Computed properties of Mg2Ag2Ga2SeS5 (P1)

Mg2Ag2Ga2SeS5 was derived from MgAgGaSe3 (Cm; itself a constructed crystal) by replacing 83.3% of the Se by S in an ordered pattern.

HSE06: hybrid DFT (our DFT code), gave the structure
r2SCAN: meta-GGA DFT (our DFT code), relaxed for itself
PET-OMat-S: machine-learned potential, relaxed for itself

Computing times, on virtual CPUs of a shared AMD EPYC server
Method | k-points | One run
HSE06 (our DFT code) | 3×3×3 | 1.7 min on 2 CPUs
r2SCAN (our DFT code) | 4×4×4 | 3.2 min on 1 CPU
r2SCAN+D3(BJ) (our DFT code) | 4×4×4 | 82 s on 1 CPU
PET-OMat-S | n/a | under 1 s on 1 CPU
One run is the wall time to compute the 12-atom cell from scratch, at fixed geometry with those k-points, plus any analysis of its bands, orbitals and charges, which differs between methods. Semilocal runs correct the energies, forces and stresses of HSE06 (our DFT code) for a coarse k-mesh, and a single run's time leaves them out.

The formation energy's elemental references include the S8 molecule. The HSE06 k-mesh is coarse, which can put its gap about 0.05 eV off.

Property | HSE06 | r2SCAN | PET-OMat-S
Band gap (eV) | 2.00 | 1.39 | n/a
Formation energy (eV/atom) | −0.920 | −0.947 | −0.786
Volume per atom (Å³) | 22.72 | 22.54 | 23.12
Bulk modulus (GPa) | n/a | n/a | 54
Harmonic-mean electron mass (m_e) | n/a | 0.212 | n/a

PBEsol in our DFT code disagrees on the band gap, giving 0.83 eV. optPBE-vdW typically makes a semiconductor's gap 1.0 eV too narrow. OptPBE-vdW in the program VASP disagrees on the band gap, giving 0.85 eV.

At 0 K, HSE06 finds no imaginary vibration at the zone centre. Its HSE06 energy of mixing from MgAgGaSe3 and MgAgGaS3 in the Cm structure is −5 meV/atom.

The crystal is triclinic (P1). Its primitive cell in extended XYZ format, in Å:
12
Lattice="6.6377 -1.9629 -0.0606 4.1505 1.9656 5.1906 -2.4889 -3.9285 5.2504" pbc="T T T"
Mg 4.756 -3.922 8.695
Mg 0.481 -1.966 3.528
Ga 1.222 -3.892 6.873
Ga 7.855 -1.998 6.81
S 7.172 -3.926 7.992
S 3.445 -3.941 6.66
S 3.43 0.013 6.639
S 6.756 -1.949 4.82
S 0.097 -3.939 4.888
Se 3.004 -1.964 2.89
Ag 1.678 -1.959 10.39
Ag 4.247 -1.968 5.261